Relaxed structures: Pm-3m YMg(100) on I-42d CdGeAs2(100)

9 cells of YMg(100) on 2 of CdGeAs2(100), with [001] along [001]; the film is strained by +4.5% and −1.2% in the plane and −1.8% along its normal. The learned potential PET-MAD placed the film on the substrate, for up to three pairs of terminations. DFT then relaxed up to 6 Å on each side of the interface, with the rest of the substrate held and the rest of the film rigid, and the same atoms of each slab alone.

The interface (64 As, 32 Cd, 32 Ge, 36 Mg and 36 Y atoms), relaxed in r2SCAN+rVV10:
200
Lattice="0 11.2657 0 -11.92 0 0 0 0 51.2" pbc="T T F"
As -7.054 0.452 6.663
As -1.094 0.452 6.663
As -11.176 10.051 6.871
As -5.216 10.051 6.871
Ge -8.968 11.015 8.217
Ge -3.008 11.015 8.217
Ge -6.465 8.421 8.32
Ge -0.505 8.421 8.32
Cd -6.384 2.296 8.398
Cd -0.424 2.296 8.398
Cd -8.351 6.512 8.507
Cd -2.391 6.512 8.507
As -10.137 1.492 9.536
As -4.177 1.492 9.536
As -10.712 7.091 9.542
As -4.752 7.091 9.542
As -7.474 4.28 9.755
As -1.514 4.28 9.755
As -7.612 9.88 9.882
As -1.652 9.88 9.882
Cd -11.797 0.12 11.127
Cd -5.838 0.12 11.127
Ge -8.937 2.848 11.14
Ge -2.977 2.848 11.14
Ge -11.874 5.62 11.115
Ge -5.914 5.62 11.115
Cd -9.107 8.306 11.25
Cd -3.147 8.306 11.25
As -10.43 4.225 12.472
As -4.47 4.225 12.472
As -7.621 1.408 12.643
As -1.661 1.408 12.643
As -7.279 7.041 12.643
As -1.319 7.041 12.643
As -10.43 9.857 12.814
As -4.47 9.857 12.814
Ge -8.94 0 14.133
Ge -2.98 0 14.133
Cd -5.96 2.816 14.133
Cd 0 2.816 14.133
Cd -8.94 5.633 14.133
Cd -2.98 5.633 14.133
Ge -5.96 8.449 14.133
Ge 0 8.449 14.133
As -7.45 9.857 15.452
As -1.49 9.857 15.452
As -10.259 1.408 15.623
As -4.299 1.408 15.623
As -10.601 7.041 15.623
As -4.641 7.041 15.623
As -7.45 4.225 15.794
As -1.49 4.225 15.794
Cd -5.96 0 17.113
Cd 0 0 17.113
Ge -8.94 2.816 17.113
Ge -2.98 2.816 17.113
Ge -5.96 5.633 17.113
Ge 0 5.633 17.113
Cd -8.94 8.449 17.113
Cd -2.98 8.449 17.113
As -10.43 4.225 18.432
As -4.47 4.225 18.432
As -7.621 1.408 18.603
As -1.661 1.408 18.603
As -7.279 7.041 18.603
As -1.319 7.041 18.603
As -10.43 9.857 18.774
As -4.47 9.857 18.774
Ge -8.94 0 20.093
Ge -2.98 0 20.093
Cd -5.96 2.816 20.093
Cd 0 2.816 20.093
Cd -8.94 5.633 20.093
Cd -2.98 5.633 20.093
Ge -5.96 8.449 20.093
Ge 0 8.449 20.093
As -7.45 9.857 21.412
As -1.49 9.857 21.412
As -10.259 1.408 21.583
As -4.299 1.408 21.583
As -10.601 7.041 21.583
As -4.641 7.041 21.583
As -7.45 4.225 21.754
As -1.49 4.225 21.754
Cd -5.96 0 23.073
Cd 0 0 23.073
Ge -8.94 2.816 23.073
Ge -2.98 2.816 23.073
Ge -5.96 5.633 23.073
Ge 0 5.633 23.073
Cd -8.94 8.449 23.073
Cd -2.98 8.449 23.073
As -10.43 4.225 24.392
As -4.47 4.225 24.392
As -7.621 1.408 24.563
As -1.661 1.408 24.563
As -7.279 7.041 24.563
As -1.319 7.041 24.563
As -10.43 9.857 24.734
As -4.47 9.857 24.734
Ge -3.089 0.068 26.016
Cd -5.813 2.662 26.011
Ge -5.909 8.429 26.034
Ge -8.858 11.165 26.03
Cd -0.004 2.818 26.098
Cd -2.769 5.424 26.077
Cd -9.247 5.957 26.089
Ge -11.916 8.483 26.063
As -7.46 4.346 27.129
As -1.463 10.039 27.227
As -4.647 6.835 27.394
As -7.352 9.837 27.471
As -10.141 1.286 27.647
As -4.283 1.335 27.642
As -10.835 7.22 27.812
As -1.702 3.825 27.922
Cd -3.031 8.435 28.6
Ge -8.273 2.778 28.733
Ge -6.548 5.954 28.701
Cd -8.815 8.438 29.248
Cd -6.008 0.169 29.295
Y -11.764 10.304 29.502
Y -11.458 2.88 29.6
Y -3.354 2.663 29.884
Cd -9.007 0.33 29.998
Ge -1.444 4.864 30.162
As -9.283 4.443 30.478
As -5.42 4.464 30.55
Y -11.217 6.579 30.59
As -1.411 8.426 30.79
As -5.367 8.478 30.803
Ge -1.229 1.035 30.955
Y -3.435 6.455 31.276
Y -7.271 2.487 31.438
Y -7.329 6.378 31.429
Y -3.341 10.339 31.477
Y -7.403 9.993 31.819
Mg -1.292 4.022 32.819
Mg -9.784 0.699 33.049
Mg -9.578 4.312 33.155
Mg -5.335 4.395 33.325
Mg -9.627 8.12 33.32
Mg -1.382 8.263 33.413
Mg -1.342 0.544 33.516
Mg -5.273 8.182 33.502
Mg -5.349 0.683 33.551
Y -7.517 2.494 35.164
Y -11.433 6.174 35.218
Y -3.341 6.201 35.244
Y -7.463 6.269 35.186
Y -3.38 2.535 35.287
Y -7.529 10.028 35.294
Y -11.381 2.519 35.378
Y -11.327 9.995 35.402
Y -3.403 10.033 35.365
Mg -9.398 0.618 37.153
Mg -5.425 0.618 37.153
Mg -1.451 0.618 37.153
Mg -9.398 4.373 37.153
Mg -5.425 4.373 37.153
Mg -1.451 4.373 37.153
Mg -9.398 8.129 37.153
Mg -5.425 8.129 37.153
Mg -1.451 8.129 37.153
Y -11.385 2.496 39.019
Y -7.411 2.496 39.019
Y -3.438 2.496 39.019
Y -11.385 6.251 39.019
Y -7.411 6.251 39.019
Y -3.438 6.251 39.019
Y -11.385 10.006 39.019
Y -7.411 10.006 39.019
Y -3.438 10.006 39.019
Mg -9.397 0.618 40.85
Mg -5.424 0.618 40.85
Mg -1.451 0.618 40.85
Mg -9.397 4.373 40.85
Mg -5.424 4.373 40.85
Mg -1.451 4.373 40.85
Mg -9.397 8.128 40.85
Mg -5.424 8.128 40.85
Mg -1.451 8.128 40.85
Y -11.387 2.496 42.724
Y -7.414 2.496 42.724
Y -3.441 2.496 42.724
Y -11.387 6.251 42.724
Y -7.414 6.251 42.724
Y -3.441 6.251 42.724
Y -11.387 10.006 42.724
Y -7.414 10.006 42.724
Y -3.441 10.006 42.724
Mg -9.399 0.618 44.617
Mg -5.425 0.618 44.617
Mg -1.452 0.618 44.617
Mg -9.399 4.373 44.617
Mg -5.425 4.373 44.617
Mg -1.452 4.373 44.617
Mg -9.399 8.128 44.617
Mg -5.425 8.128 44.617
Mg -1.452 8.128 44.617

The strained slab of Pm-3m YMg(100) alone (36 Mg and 36 Y atoms), relaxed in r2SCAN+rVV10:
72
Lattice="0 11.2657 0 -11.92 0 0 0 0 26.88" pbc="T T F"
Y -3.401 2.547 6.962
Y -11.347 2.55 6.966
Y -7.375 2.55 6.961
Y -11.347 6.303 6.965
Y -7.376 6.305 6.961
Y -3.401 6.305 6.963
Y -11.346 10.066 6.962
Y -7.374 10.064 6.958
Y -3.402 10.063 6.962
Mg -5.387 0.673 8.748
Mg -1.411 0.673 8.749
Mg -5.385 4.429 8.747
Mg -1.412 4.428 8.75
Mg -9.357 8.186 8.745
Mg -5.387 8.185 8.745
Mg -1.41 8.186 8.745
Mg -9.355 0.673 8.751
Mg -9.356 4.427 8.75
Y -11.348 2.55 10.601
Y -3.405 2.55 10.6
Y -7.372 2.551 10.601
Y -11.348 6.307 10.6
Y -7.375 6.307 10.599
Y -3.402 6.307 10.6
Y -11.347 10.06 10.599
Y -7.375 10.06 10.603
Y -3.404 10.06 10.601
Mg -9.358 0.67 12.458
Mg -5.384 0.67 12.458
Mg -1.411 0.67 12.458
Mg -9.358 4.425 12.458
Mg -5.384 4.425 12.458
Mg -1.411 4.425 12.458
Mg -9.358 8.181 12.458
Mg -5.384 8.181 12.458
Mg -1.411 8.181 12.458
Y -11.344 2.548 14.324
Y -7.371 2.548 14.324
Y -3.397 2.548 14.324
Y -11.344 6.303 14.324
Y -7.371 6.303 14.324
Y -3.397 6.303 14.324
Y -11.344 10.058 14.324
Y -7.371 10.058 14.324
Y -3.397 10.058 14.324
Mg -9.357 0.67 16.156
Mg -5.384 0.67 16.156
Mg -1.41 0.67 16.156
Mg -9.357 4.425 16.156
Mg -5.384 4.425 16.156
Mg -1.41 4.425 16.156
Mg -9.357 8.18 16.156
Mg -5.384 8.18 16.156
Mg -1.41 8.18 16.156
Y -11.347 2.548 18.03
Y -7.374 2.548 18.03
Y -3.4 2.548 18.03
Y -11.347 6.303 18.03
Y -7.374 6.303 18.03
Y -3.4 6.303 18.03
Y -11.347 10.058 18.03
Y -7.374 10.058 18.03
Y -3.4 10.058 18.03
Mg -9.358 0.67 19.922
Mg -5.385 0.67 19.922
Mg -1.411 0.67 19.922
Mg -9.358 4.425 19.922
Mg -5.385 4.425 19.922
Mg -1.411 4.425 19.922
Mg -9.358 8.18 19.922
Mg -5.385 8.18 19.922
Mg -1.411 8.18 19.922

The interface (64 As, 32 Cd, 32 Ge, 36 Mg and 36 Y atoms), relaxed in r2SCAN+rVV10:
200
Lattice="0 11.2657 0 -11.92 0 0 0 0 51.2" pbc="T T F"
Ge -9.542 1.925 6.636
Ge -3.582 1.925 6.636
Cd -8.89 8.522 7.983
Cd -2.93 8.522 7.983
As -6.963 6.931 8.205
As -1.003 6.931 8.205
As -9.697 3.547 8.361
As -3.737 3.547 8.361
As -7.97 1.732 8.519
As -2.01 1.732 8.519
As -10.715 10.197 8.527
As -4.755 10.197 8.527
Cd -8.752 5.803 9.821
Cd -2.792 5.803 9.821
Ge -6.031 8.477 9.84
Ge -0.071 8.477 9.84
Cd -11.816 2.871 9.867
Cd -5.856 2.871 9.867
Ge -9.02 0.016 9.969
Ge -3.06 0.016 9.969
As -7.477 9.884 11.239
As -1.517 9.884 11.239
As -10.596 7.047 11.327
As -4.636 7.047 11.327
As -10.305 1.415 11.461
As -4.345 1.415 11.461
As -7.441 4.24 11.519
As -1.481 4.24 11.519
Cd -5.96 0 12.868
Cd 0 0 12.868
Ge -8.94 2.816 12.868
Ge -2.98 2.816 12.868
Ge -5.96 5.633 12.868
Ge 0 5.633 12.868
Cd -8.94 8.449 12.868
Cd -2.98 8.449 12.868
As -10.43 4.225 14.187
As -4.47 4.225 14.187
As -7.621 1.408 14.358
As -1.661 1.408 14.358
As -7.279 7.041 14.358
As -1.319 7.041 14.358
As -10.43 9.857 14.529
As -4.47 9.857 14.529
Ge -8.94 0 15.848
Ge -2.98 0 15.848
Cd -5.96 2.816 15.848
Cd 0 2.816 15.848
Cd -8.94 5.633 15.848
Cd -2.98 5.633 15.848
Ge -5.96 8.449 15.848
Ge 0 8.449 15.848
As -7.45 9.857 17.167
As -1.49 9.857 17.167
As -10.259 1.408 17.338
As -4.299 1.408 17.338
As -10.601 7.041 17.338
As -4.641 7.041 17.338
As -7.45 4.225 17.509
As -1.49 4.225 17.509
Cd -5.96 0 18.828
Cd 0 0 18.828
Ge -8.94 2.816 18.828
Ge -2.98 2.816 18.828
Ge -5.96 5.633 18.828
Ge 0 5.633 18.828
Cd -8.94 8.449 18.828
Cd -2.98 8.449 18.828
As -10.43 4.225 20.147
As -4.47 4.225 20.147
As -7.621 1.408 20.318
As -1.661 1.408 20.318
As -7.279 7.041 20.318
As -1.319 7.041 20.318
As -10.43 9.857 20.489
As -4.47 9.857 20.489
Ge -8.94 0 21.808
Ge -2.98 0 21.808
Cd -5.96 2.816 21.808
Cd 0 2.816 21.808
Cd -8.94 5.633 21.808
Cd -2.98 5.633 21.808
Ge -5.96 8.449 21.808
Ge 0 8.449 21.808
As -7.45 9.857 23.128
As -1.49 9.857 23.128
As -10.259 1.408 23.298
As -4.299 1.408 23.298
As -10.601 7.041 23.298
As -4.641 7.041 23.298
As -7.45 4.225 23.469
As -1.49 4.225 23.469
Cd -5.96 0 24.788
Cd 0 0 24.788
Ge -8.94 2.816 24.788
Ge -2.98 2.816 24.788
Ge -5.96 5.633 24.788
Ge 0 5.633 24.788
Cd -8.94 8.449 24.788
Cd -2.98 8.449 24.788
As -10.368 4.329 26.121
As -7.497 1.498 26.233
As -4.635 4.088 26.158
As -7.088 7.138 26.303
As -10.392 9.872 26.263
As -1.565 1.529 26.429
As -1.316 6.966 26.372
As -4.362 10.035 26.417
Ge -8.644 10.963 27.469
Cd -9.276 6.428 27.563
Ge -11.396 8.128 27.589
Cd -3.374 5.605 27.833
Ge -5.61 8.489 27.772
Ge -2.741 11.137 27.872
Cd -11.764 2.955 27.996
Cd -6.054 2.768 28.159
As -1.06 9.574 28.832
As -9.616 1.136 29.068
As -7.511 9.356 29.06
As -8.971 4.416 29.19
As -3.99 7.873 29.494
Y -1.115 6.619 29.727
Cd -7.024 0.858 29.994
Cd -11.547 0.058 30.263
Ge -11.232 4.421 30.346
As -3.202 0.475 30.385
As -3.013 4.522 30.469
Ge -7.087 4.341 30.679
As -11.112 8.312 30.942
Y -5.278 9.875 31.136
Y -4.933 2.585 31.22
Y -1.269 2.487 31.332
Y -9.134 6.393 31.291
Y -5.121 6.226 31.433
Y -9.323 2.492 31.484
Y -8.99 10.02 31.453
Y -1.587 9.682 31.63
Mg -11.325 0.479 33.316
Mg -7.045 0.678 33.263
Mg -11.278 4.495 33.282
Mg -3.049 4.489 33.327
Mg -3.274 0.601 33.391
Mg -7.21 4.334 33.378
Mg -7.131 8.106 33.423
Mg -11.173 8.107 33.535
Mg -3.347 7.994 33.599
Y -9.24 2.447 35.227
Y -5.158 2.517 35.229
Y -1.238 2.489 35.209
Y -9.163 6.198 35.279
Y -5.22 6.177 35.344
Y -5.217 10.019 35.253
Y -1.318 10.008 35.347
Y -9.125 10.056 35.264
Y -1.247 6.248 35.378
Mg -11.176 0.607 37.135
Mg -7.203 0.607 37.135
Mg -3.23 0.607 37.135
Mg -11.176 4.362 37.135
Mg -7.203 4.362 37.135
Mg -3.23 4.362 37.135
Mg -11.176 8.117 37.135
Mg -7.203 8.117 37.135
Mg -3.23 8.117 37.135
Y -9.19 2.484 39.002
Y -5.216 2.484 39.002
Y -1.243 2.484 39.002
Y -9.19 6.24 39.002
Y -5.216 6.24 39.002
Y -1.243 6.24 39.002
Y -9.19 9.995 39.002
Y -5.216 9.995 39.002
Y -1.243 9.995 39.002
Mg -11.176 0.606 40.833
Mg -7.202 0.606 40.833
Mg -3.229 0.606 40.833
Mg -11.176 4.362 40.833
Mg -7.202 4.362 40.833
Mg -3.229 4.362 40.833
Mg -11.176 8.117 40.833
Mg -7.202 8.117 40.833
Mg -3.229 8.117 40.833
Y -9.192 2.485 42.707
Y -5.219 2.485 42.707
Y -1.246 2.485 42.707
Y -9.192 6.24 42.707
Y -5.219 6.24 42.707
Y -1.246 6.24 42.707
Y -9.192 9.995 42.707
Y -5.219 9.995 42.707
Y -1.246 9.995 42.707
Mg -11.177 0.606 44.599
Mg -7.203 0.606 44.599
Mg -3.23 0.606 44.599
Mg -11.177 4.362 44.599
Mg -7.203 4.362 44.599
Mg -3.23 4.362 44.599
Mg -11.177 8.117 44.599
Mg -7.203 8.117 44.599
Mg -3.23 8.117 44.599

The interface (64 As, 32 Cd, 32 Ge, 36 Mg and 36 Y atoms), relaxed in r2SCAN+rVV10:
200
Lattice="0 11.2657 0 -11.92 0 0 0 0 51.2" pbc="T T F"
Ge -9.542 1.925 6.835
Ge -3.582 1.925 6.835
Cd -8.89 8.522 8.182
Cd -2.93 8.522 8.182
As -6.963 6.931 8.404
As -1.003 6.931 8.404
As -9.697 3.547 8.56
As -3.737 3.547 8.56
As -7.97 1.732 8.718
As -2.01 1.732 8.718
As -10.715 10.197 8.726
As -4.755 10.197 8.726
Cd -8.752 5.803 10.02
Cd -2.792 5.803 10.02
Ge -6.031 8.477 10.039
Ge -0.071 8.477 10.039
Cd -11.816 2.871 10.066
Cd -5.856 2.871 10.066
Ge -9.02 0.016 10.168
Ge -3.06 0.016 10.168
As -7.477 9.884 11.438
As -1.517 9.884 11.438
As -10.596 7.047 11.526
As -4.636 7.047 11.526
As -10.305 1.415 11.66
As -4.345 1.415 11.66
As -7.441 4.24 11.718
As -1.481 4.24 11.718
Cd -5.96 0 13.067
Cd 0 0 13.067
Ge -8.94 2.816 13.067
Ge -2.98 2.816 13.067
Ge -5.96 5.633 13.067
Ge 0 5.633 13.067
Cd -8.94 8.449 13.067
Cd -2.98 8.449 13.067
As -10.43 4.225 14.387
As -4.47 4.225 14.387
As -7.621 1.408 14.557
As -1.661 1.408 14.557
As -7.279 7.041 14.557
As -1.319 7.041 14.557
As -10.43 9.857 14.728
As -4.47 9.857 14.728
Ge -8.94 0 16.047
Ge -2.98 0 16.047
Cd -5.96 2.816 16.047
Cd 0 2.816 16.047
Cd -8.94 5.633 16.047
Cd -2.98 5.633 16.047
Ge -5.96 8.449 16.047
Ge 0 8.449 16.047
As -7.45 9.857 17.367
As -1.49 9.857 17.367
As -10.259 1.408 17.538
As -4.299 1.408 17.538
As -10.601 7.041 17.538
As -4.641 7.041 17.538
As -7.45 4.225 17.708
As -1.49 4.225 17.708
Cd -5.96 0 19.027
Cd 0 0 19.027
Ge -8.94 2.816 19.027
Ge -2.98 2.816 19.027
Ge -5.96 5.633 19.027
Ge 0 5.633 19.027
Cd -8.94 8.449 19.027
Cd -2.98 8.449 19.027
As -10.43 4.225 20.347
As -4.47 4.225 20.347
As -7.621 1.408 20.517
As -1.661 1.408 20.517
As -7.279 7.041 20.517
As -1.319 7.041 20.517
As -10.43 9.857 20.688
As -4.47 9.857 20.688
Ge -8.94 0 22.008
Ge -2.98 0 22.008
Cd -5.96 2.816 22.008
Cd 0 2.816 22.008
Cd -8.94 5.633 22.008
Cd -2.98 5.633 22.008
Ge -5.96 8.449 22.008
Ge 0 8.449 22.008
As -7.45 9.857 23.327
As -1.49 9.857 23.327
As -10.259 1.408 23.498
As -4.299 1.408 23.498
As -10.601 7.041 23.498
As -4.641 7.041 23.498
As -7.45 4.225 23.668
As -1.49 4.225 23.668
Cd -5.96 0 24.988
Cd 0 0 24.988
Ge -8.94 2.816 24.988
Ge -2.98 2.816 24.988
Ge -5.96 5.633 24.988
Ge 0 5.633 24.988
Cd -8.94 8.449 24.988
Cd -2.98 8.449 24.988
As -4.559 4.135 26.37
As -10.371 4.298 26.407
As -7.641 1.468 26.486
As -7.306 6.996 26.482
As -1.314 6.976 26.459
As -10.43 9.85 26.499
As -1.611 1.472 26.563
As -4.372 10.001 26.555
Ge -5.93 8.58 27.703
Ge -9.121 0.096 27.846
Ge -11.597 8.161 27.807
Cd -3.086 5.651 27.939
Ge -2.74 11.072 28.029
Cd -0.076 3.012 28.127
Cd -5.986 2.681 28.206
Cd -8.72 5.577 28.26
As -7.563 9.89 28.983
As -1.312 9.363 29.051
As -4.528 7.656 29.449
As -10.303 1.417 29.653
As -10.725 6.799 29.869
As -2.109 4.204 30.026
As -6.785 4.506 30.196
Cd -6.288 0.609 30.261
As -3.327 0.465 30.374
Cd -10.776 10.003 30.36
Mg -1.636 6.96 30.576
Ge -6.559 7.183 30.886
Mg -0.831 1.909 30.966
Mg -4.54 2.767 30.974
Ge -11.63 4.734 31.072
Mg -8.425 2.46 31.167
Mg -4.366 5.798 31.396
Mg -4.633 9.531 31.378
Mg -8.8 5.825 31.463
Mg -8.175 9.505 31.482
Mg -1.324 9.847 31.604
Y -10.956 7.745 32.818
Y -10.52 0.365 33.018
Y -2.246 4.286 33.031
Y -2.887 0.532 33.239
Y -6.561 4.208 33.193
Y -6.61 0.444 33.429
Y -10.565 4.019 33.48
Y -6.516 7.845 33.592
Y -2.741 7.816 33.607
Mg -8.725 9.712 35.022
Mg -0.644 9.849 35.031
Mg -0.687 2.157 35.125
Mg -4.592 2.412 35.143
Mg -8.701 6.064 35.079
Mg -8.592 2.237 35.159
Mg -4.581 5.831 35.219
Mg -4.611 9.843 35.236
Mg -0.59 6.018 35.259
Y -10.588 0.38 36.99
Y -6.614 0.38 36.99
Y -2.641 0.38 36.99
Y -10.588 4.135 36.99
Y -6.614 4.135 36.99
Y -2.641 4.135 36.99
Y -10.588 7.89 36.99
Y -6.614 7.89 36.99
Y -2.641 7.89 36.99
Mg -8.601 2.257 38.856
Mg -4.628 2.257 38.856
Mg -0.654 2.257 38.856
Mg -8.601 6.013 38.856
Mg -4.628 6.013 38.856
Mg -0.654 6.013 38.856
Mg -8.601 9.768 38.856
Mg -4.628 9.768 38.856
Mg -0.654 9.768 38.856
Y -10.591 0.383 40.713
Y -6.617 0.383 40.713
Y -2.644 0.383 40.713
Y -10.591 4.138 40.713
Y -6.617 4.138 40.713
Y -2.644 4.138 40.713
Y -10.591 7.893 40.713
Y -6.617 7.893 40.713
Y -2.644 7.893 40.713
Mg -8.601 2.261 42.57
Mg -4.628 2.261 42.57
Mg -0.654 2.261 42.57
Mg -8.601 6.016 42.57
Mg -4.628 6.016 42.57
Mg -0.654 6.016 42.57
Mg -8.601 9.771 42.57
Mg -4.628 9.771 42.57
Mg -0.654 9.771 42.57
Y -10.591 0.382 44.352
Y -6.617 0.382 44.352
Y -2.644 0.382 44.352
Y -10.591 4.137 44.352
Y -6.617 4.137 44.352
Y -2.644 4.137 44.352
Y -10.591 7.893 44.352
Y -6.617 7.893 44.352
Y -2.644 7.893 44.352

The strained slab of Pm-3m YMg(100) alone (36 Mg and 36 Y atoms), relaxed in r2SCAN+rVV10:
72
Lattice="0 11.2657 0 -11.92 0 0 0 0 26.88" pbc="T T F"
Mg -8.653 2.26 6.898
Mg -4.68 2.26 6.898
Mg -0.707 2.26 6.898
Mg -8.653 6.015 6.898
Mg -4.68 6.015 6.898
Mg -0.707 6.015 6.898
Mg -8.653 9.771 6.898
Mg -4.68 9.771 6.898
Mg -0.707 9.771 6.898
Y -10.64 0.383 8.85
Y -6.667 0.383 8.85
Y -2.694 0.383 8.85
Y -10.64 4.138 8.85
Y -6.667 4.138 8.85
Y -2.694 4.138 8.85
Y -10.64 7.893 8.85
Y -6.667 7.893 8.85
Y -2.694 7.893 8.85
Mg -8.653 2.26 10.715
Mg -4.68 2.26 10.715
Mg -0.707 2.26 10.715
Mg -8.653 6.015 10.715
Mg -4.68 6.015 10.715
Mg -0.707 6.015 10.715
Mg -8.653 9.771 10.715
Mg -4.68 9.771 10.715
Mg -0.707 9.771 10.715
Y -10.64 0.382 12.558
Y -6.667 0.382 12.558
Y -2.693 0.382 12.558
Y -10.64 4.138 12.558
Y -6.667 4.138 12.558
Y -2.693 4.138 12.558
Y -10.64 7.893 12.558
Y -6.667 7.893 12.558
Y -2.693 7.893 12.558
Mg -8.653 2.26 14.424
Mg -4.68 2.26 14.424
Mg -0.707 2.26 14.424
Mg -8.653 6.015 14.424
Mg -4.68 6.015 14.424
Mg -0.707 6.015 14.424
Mg -8.653 9.771 14.424
Mg -4.68 9.771 14.424
Mg -0.707 9.771 14.424
Y -10.643 0.385 16.282
Y -6.67 0.385 16.282
Y -2.696 0.385 16.282
Y -10.643 4.14 16.282
Y -6.67 4.14 16.282
Y -2.696 4.14 16.282
Y -10.643 7.896 16.282
Y -6.67 7.896 16.282
Y -2.696 7.896 16.282
Mg -8.653 2.263 18.139
Mg -4.68 2.263 18.139
Mg -0.707 2.263 18.139
Mg -8.653 6.019 18.139
Mg -4.68 6.019 18.139
Mg -0.707 6.019 18.139
Mg -8.653 9.774 18.139
Mg -4.68 9.774 18.139
Mg -0.707 9.774 18.139
Y -10.643 0.385 19.92
Y -6.67 0.385 19.92
Y -2.696 0.385 19.92
Y -10.643 4.14 19.92
Y -6.67 4.14 19.92
Y -2.696 4.14 19.92
Y -10.643 7.895 19.92
Y -6.67 7.895 19.92
Y -2.696 7.895 19.92
